Relaxed structures from a DFT study of Hdmap adsorbed on Al/Ni-terminated NiAl(110)

They can include metastable forms and reference structures, such as a clean host or a free molecule. Learned potentials proposed many of the starting structures, and made any amorphous part.

A slab (Al32C5H13NNi32O), relaxed in rev-vdW-DF2 with the first 32 atoms held:
84
Lattice="9.9787 0 0 -3.3262 9.408 0 0 0 25" pbc="T T F"
Ni 0 0 6
Al 2.495 0 6
Ni 4.989 0 6
Al 7.484 0 6
Al -0.832 2.352 6
Ni 1.663 2.352 6
Al 4.158 2.352 6
Ni 6.652 2.352 6
Ni -1.663 4.704 6
Al 0.832 4.704 6
Ni 3.326 4.704 6
Al 5.821 4.704 6
Al -2.495 7.056 6
Ni 0 7.056 6
Al 2.495 7.056 6
Ni 4.989 7.056 6
Al 0.832 1.176 8.037
Ni 3.326 1.176 8.037
Al 5.821 1.176 8.037
Ni 8.316 1.176 8.037
Ni 0 3.528 8.037
Al 2.495 3.528 8.037
Ni 4.989 3.528 8.037
Al 7.484 3.528 8.037
Al -0.832 5.88 8.037
Ni 1.663 5.88 8.037
Al 4.158 5.88 8.037
Ni 6.653 5.88 8.037
Ni -1.663 8.232 8.037
Al 0.832 8.232 8.037
Ni 3.326 8.232 8.037
Al 5.821 8.232 8.037
Ni 1.655 2.342 10.05
Ni 6.646 2.352 10.02
Ni -1.657 4.705 10.02
Al 0.84 4.713 10.045
Ni 3.329 4.707 10.02
Al -2.495 7.055 10.05
Ni 0.004 7.057 10.026
Ni 5.006 7.071 10.043
Ni 1.663 9.406 10.023
Al 4.152 9.398 10.045
Al 9.146 2.348 10.061
Al 4.158 2.354 10.053
Al 5.825 4.703 10.052
Al 2.498 7.057 10.055
Al -0.833 9.406 10.053
Ni 6.641 9.396 10.085
Ni 8.278 1.141 11.943
Ni 3.332 1.174 11.966
Ni 4.997 3.53 11.98
Ni 0.01 3.56 11.953
Ni 1.666 5.888 11.985
Ni 6.663 5.888 11.965
Ni -1.668 8.216 11.964
Ni 3.337 8.236 11.981
Al 2.504 3.536 12.136
Al 7.497 3.522 12.144
Al 4.157 5.88 12.108
Al 0.838 1.161 12.218
Al 5.815 1.176 12.151
Al -0.831 5.88 12.154
Al 0.832 8.235 12.151
Al 5.82 8.221 12.418
O 0.453 1.409 14.205
H 0.267 2.375 14.305
H -1.962 8.251 14.569
H 6.574 6.19 14.717
H 4.809 6.412 14.828
N 5.929 8.209 14.783
H 8.169 0.612 15
H 2.942 0.716 15.022
H 3.869 8.543 14.998
C 5.777 6.793 15.18
C -2.717 8.654 15.272
C 4.811 8.982 15.356
C 0.822 0.741 15.45
C 2.263 1.052 15.821
H 2.403 2.134 15.954
H 0.133 1.131 16.218
H 5.825 6.698 16.282
H -2.528 8.201 16.266
H 4.832 8.952 16.463
H 2.534 0.55 16.762

A slab (Al32C5H13NNi32O), relaxed in rev-vdW-DF2 with the first 32 atoms held:
84
Lattice="9.9787 0 0 -3.3262 9.408 0 0 0 25" pbc="T T F"
Ni 0 0 6
Al 2.495 0 6
Ni 4.989 0 6
Al 7.484 0 6
Al -0.832 2.352 6
Ni 1.663 2.352 6
Al 4.158 2.352 6
Ni 6.652 2.352 6
Ni -1.663 4.704 6
Al 0.832 4.704 6
Ni 3.326 4.704 6
Al 5.821 4.704 6
Al -2.495 7.056 6
Ni 0 7.056 6
Al 2.495 7.056 6
Ni 4.989 7.056 6
Al 0.832 1.176 8.037
Ni 3.326 1.176 8.037
Al 5.821 1.176 8.037
Ni 8.316 1.176 8.037
Ni 0 3.528 8.037
Al 2.495 3.528 8.037
Ni 4.989 3.528 8.037
Al 7.484 3.528 8.037
Al -0.832 5.88 8.037
Ni 1.663 5.88 8.037
Al 4.158 5.88 8.037
Ni 6.653 5.88 8.037
Ni -1.663 8.232 8.037
Al 0.832 8.232 8.037
Ni 3.326 8.232 8.037
Al 5.821 8.232 8.037
Ni 1.659 2.353 10.02
Ni -1.661 4.705 10.015
Ni 3.326 4.705 10.019
Al 5.826 4.711 10.046
Ni 0.016 7.074 10.045
Al 2.494 7.057 10.049
Ni 4.991 7.058 10.024
Al -0.836 9.401 10.049
Ni 6.651 9.407 10.025
Al 4.157 2.35 10.055
Ni 6.642 2.341 10.054
Al -0.832 2.354 10.051
Al 0.833 4.704 10.051
Al -2.494 7.057 10.052
Ni 1.653 9.4 10.086
Al 4.157 9.406 10.055
Ni 4.993 3.552 11.946
Ni 3.3 1.161 11.951
Ni 8.326 1.175 11.968
Ni 0.006 3.531 11.976
Ni 1.672 5.888 11.962
Ni 6.651 5.885 11.98
Ni -1.661 8.234 11.977
Ni 3.318 8.214 11.967
Al 0.832 1.178 12.15
Al 7.496 3.539 12.136
Al -0.837 5.878 12.099
Al 5.849 1.163 12.232
Al 2.503 3.52 12.152
Al 4.157 5.88 12.15
Al 5.817 8.234 12.152
Al 0.821 8.226 12.409
H 4.497 1.784 14.12
O 5.436 1.47 14.213
H 2.963 8.237 14.608
H 1.596 6.161 14.672
H -0.177 6.313 14.782
N 0.875 8.153 14.774
H 3.022 0.502 15.027
H -1.198 8.392 14.993
H 7.822 0.734 15.067
C 0.776 6.724 15.143
C 2.184 8.636 15.286
C 5.696 0.731 15.448
C -0.275 8.864 15.361
C 7.125 1.047 15.859
H 7.245 2.128 16.014
H 4.988 1.129 16.193
H 0.824 6.611 16.243
H 2.355 8.2 16.292
H -0.25 8.817 16.467
H 7.384 0.522 16.79

A slab (Al32C5H13NNi32O), relaxed in rev-vdW-DF2 with the first 32 atoms held:
84
Lattice="9.9787 0 0 -3.3262 9.408 0 0 0 25" pbc="T T F"
Ni 0 0 6
Al 2.495 0 6
Ni 4.989 0 6
Al 7.484 0 6
Al -0.832 2.352 6
Ni 1.663 2.352 6
Al 4.158 2.352 6
Ni 6.652 2.352 6
Ni -1.663 4.704 6
Al 0.832 4.704 6
Ni 3.326 4.704 6
Al 5.821 4.704 6
Al -2.495 7.056 6
Ni 0 7.056 6
Al 2.495 7.056 6
Ni 4.989 7.056 6
Al 0.832 1.176 8.037
Ni 3.326 1.176 8.037
Al 5.821 1.176 8.037
Ni 8.316 1.176 8.037
Ni 0 3.528 8.037
Al 2.495 3.528 8.037
Ni 4.989 3.528 8.037
Al 7.484 3.528 8.037
Al -0.832 5.88 8.037
Ni 1.663 5.88 8.037
Al 4.158 5.88 8.037
Ni 6.653 5.88 8.037
Ni -1.663 8.232 8.037
Al 0.832 8.232 8.037
Ni 3.326 8.232 8.037
Al 5.821 8.232 8.037
Ni 0.005 0.004 10.022
Ni 6.637 2.333 10.043
Ni 1.66 2.352 10.029
Ni -1.663 4.705 10.025
Ni 3.32 4.701 10.017
Ni 0 7.056 10.024
Ni 4.99 7.058 10.028
Al 2.5 0.002 10.054
Ni 5.008 0.019 10.058
Al 7.487 0.003 10.056
Al 4.157 2.349 10.052
Al 9.144 2.35 10.059
Al 0.828 4.703 10.06
Al 5.819 4.701 10.054
Al -2.494 7.057 10.058
Al 2.495 7.06 10.056
Ni 3.344 1.189 11.973
Ni 8.292 1.163 11.983
Ni -0.003 3.524 11.986
Ni 4.983 3.494 11.97
Ni 1.665 5.885 11.981
Ni 6.651 5.877 11.98
Ni -1.658 8.24 11.977
Ni 3.34 8.256 11.977
Al 2.494 3.534 12.149
Al 7.484 3.524 12.109
Al 4.16 5.859 12.117
Al 0.823 8.232 12.129
Al 5.837 8.236 12.137
Al 0.828 1.176 12.15
Al -0.83 5.882 12.159
Al 5.82 1.174 12.546
H 3.304 8.1 13.992
H 1.542 6.932 14.649
H 5.725 3.352 14.749
N 5.732 1.232 14.805
H 3.781 2.04 14.768
H 7.346 2.612 14.918
H 3.841 0.262 14.964
C 3.017 8.146 15.079
C 4.312 1.207 15.247
C 6.293 2.541 15.227
O 1.658 7.734 15.206
H 7.587 0.422 15.348
C 6.525 0.181 15.515
H 3.835 6.192 15.484
H 5.011 7.512 15.684
C 3.959 7.226 15.842
H 4.268 1.321 16.346
H 6.227 2.642 16.326
H 6.321 0.277 16.601
H 3.737 7.247 16.92

A slab (Al32C5H13NNi32O), relaxed in rev-vdW-DF2 with the first 32 atoms held:
84
Lattice="9.9787 0 0 -3.3262 9.408 0 0 0 25" pbc="T T F"
Ni 0 0 6
Al 2.495 0 6
Ni 4.989 0 6
Al 7.484 0 6
Al -0.832 2.352 6
Ni 1.663 2.352 6
Al 4.158 2.352 6
Ni 6.652 2.352 6
Ni -1.663 4.704 6
Al 0.832 4.704 6
Ni 3.326 4.704 6
Al 5.821 4.704 6
Al -2.495 7.056 6
Ni 0 7.056 6
Al 2.495 7.056 6
Ni 4.989 7.056 6
Al 0.832 1.176 8.037
Ni 3.326 1.176 8.037
Al 5.821 1.176 8.037
Ni 8.316 1.176 8.037
Ni 0 3.528 8.037
Al 2.495 3.528 8.037
Ni 4.989 3.528 8.037
Al 7.484 3.528 8.037
Al -0.832 5.88 8.037
Ni 1.663 5.88 8.037
Al 4.158 5.88 8.037
Ni 6.653 5.88 8.037
Ni -1.663 8.232 8.037
Al 0.832 8.232 8.037
Ni 3.326 8.232 8.037
Al 5.821 8.232 8.037
Ni 0.004 0.005 10.021
Ni 4.988 0.003 10.023
Al 7.489 0.004 10.046
Ni 1.664 2.351 10.025
Ni 6.653 2.351 10.025
Ni -1.661 4.704 10.026
Ni -0.004 7.057 10.025
Al 2.498 -0.001 10.06
Al -0.832 2.354 10.058
Al 4.155 2.351 10.054
Al 0.831 4.699 10.051
Ni 3.336 4.718 10.06
Al 5.823 4.702 10.06
Ni 4.976 7.037 10.054
Al -2.494 7.059 10.051
Al 2.491 7.056 10.061
Ni 3.331 1.173 11.986
Ni 8.317 1.178 11.982
Ni 0 3.527 11.984
Ni 4.992 3.522 11.972
Ni 1.652 5.871 11.961
Ni 6.662 5.879 11.968
Ni -1.657 8.23 11.985
Ni 3.331 8.246 11.955
Al 2.491 3.517 12.144
Al 5.83 8.236 12.106
Al 0.835 1.175 12.152
Al 5.824 1.173 12.152
Al 7.483 3.53 12.156
Al -0.831 5.879 12.157
Al 0.842 8.227 12.159
Al 4.164 5.867 12.347
O 3.993 6.052 14.306
H 3.753 7.026 14.531
H 5.198 3.674 14.849
H 5.974 6.028 14.946
H 8.394 0.343 15.131
H 6.147 8.343 15.163
C 4.978 5.762 15.348
C 4.931 4.298 15.716
C 5.362 8.873 15.723
N 4.205 8.002 15.925
H 6.169 0.176 16.06
H 3.922 4.014 16.052
H 5.651 4.095 16.524
C 4.571 6.702 16.496
C 3.127 8.688 16.63
H 2.249 8.031 16.698
H 5.79 9.21 16.691
H 3.681 6.278 16.989
H 5.381 6.774 17.248
H 3.424 9 17.653

A slab (Al32C5H13NNi32O), relaxed in rev-vdW-DF2 with the first 32 atoms held:
84
Lattice="9.9787 0 0 -3.3262 9.408 0 0 0 25" pbc="T T F"
Ni 0 0 6
Al 2.495 0 6
Ni 4.989 0 6
Al 7.484 0 6
Al -0.832 2.352 6
Ni 1.663 2.352 6
Al 4.158 2.352 6
Ni 6.652 2.352 6
Ni -1.663 4.704 6
Al 0.832 4.704 6
Ni 3.326 4.704 6
Al 5.821 4.704 6
Al -2.495 7.056 6
Ni 0 7.056 6
Al 2.495 7.056 6
Ni 4.989 7.056 6
Al 0.832 1.176 8.037
Ni 3.326 1.176 8.037
Al 5.821 1.176 8.037
Ni 8.316 1.176 8.037
Ni 0 3.528 8.037
Al 2.495 3.528 8.037
Ni 4.989 3.528 8.037
Al 7.484 3.528 8.037
Al -0.832 5.88 8.037
Ni 1.663 5.88 8.037
Al 4.158 5.88 8.037
Ni 6.653 5.88 8.037
Ni -1.663 8.232 8.037
Al 0.832 8.232 8.037
Ni 3.326 8.232 8.037
Al 5.821 8.232 8.037
Al 2.504 0.014 10.033
Ni 4.997 -0.001 10.026
Ni 6.65 2.346 10.02
Ni 1.666 2.361 10.021
Ni -1.652 4.717 10.039
Ni 3.32 4.703 10.028
Al 5.812 4.692 10.034
Ni -0.01 7.045 10.042
Ni 4.994 7.059 10.047
Ni 6.648 9.399 10.049
Al -0.829 2.355 10.053
Al 4.158 2.351 10.061
Al 0.827 4.711 10.052
Al -2.494 7.053 10.068
Al 2.492 7.052 10.06
Al 4.161 9.404 10.06
Ni 6.628 5.844 11.939
Ni -1.635 8.264 11.937
Ni 3.325 1.175 11.984
Ni 8.317 1.177 11.97
Ni 4.987 3.53 11.984
Ni 0.001 3.564 11.973
Ni 1.626 5.866 11.986
Ni 3.334 8.232 11.983
Al 0.832 1.204 12.124
Al 7.479 3.518 12.106
Al 4.134 5.875 12.14
Al 0.843 8.235 12.119
Al 5.825 1.173 12.164
Al 2.491 3.53 12.16
Al 5.831 8.227 12.275
Al -0.872 5.902 12.406
H -1.935 8.287 14.231
O 6.042 8.149 14.35
H 6.846 5.829 14.636
H 0.021 4.107 14.815
N -1.055 5.926 14.765
H 5.298 7.72 14.82
H 8.229 3.926 14.86
H 1.001 6.299 14.975
H -0.003 7.761 14.992
C -2.643 7.907 14.998
C -0.907 4.53 15.225
C 7.588 6.409 15.214
C 0.05 6.719 15.334
H 0.593 0.407 15.999
H -0.886 4.493 16.331
H 7.463 6.158 16.288
C -2.571 8.758 16.251
H 0.027 6.689 16.441
H -1.584 8.659 16.726
H 6.647 8.447 16.986
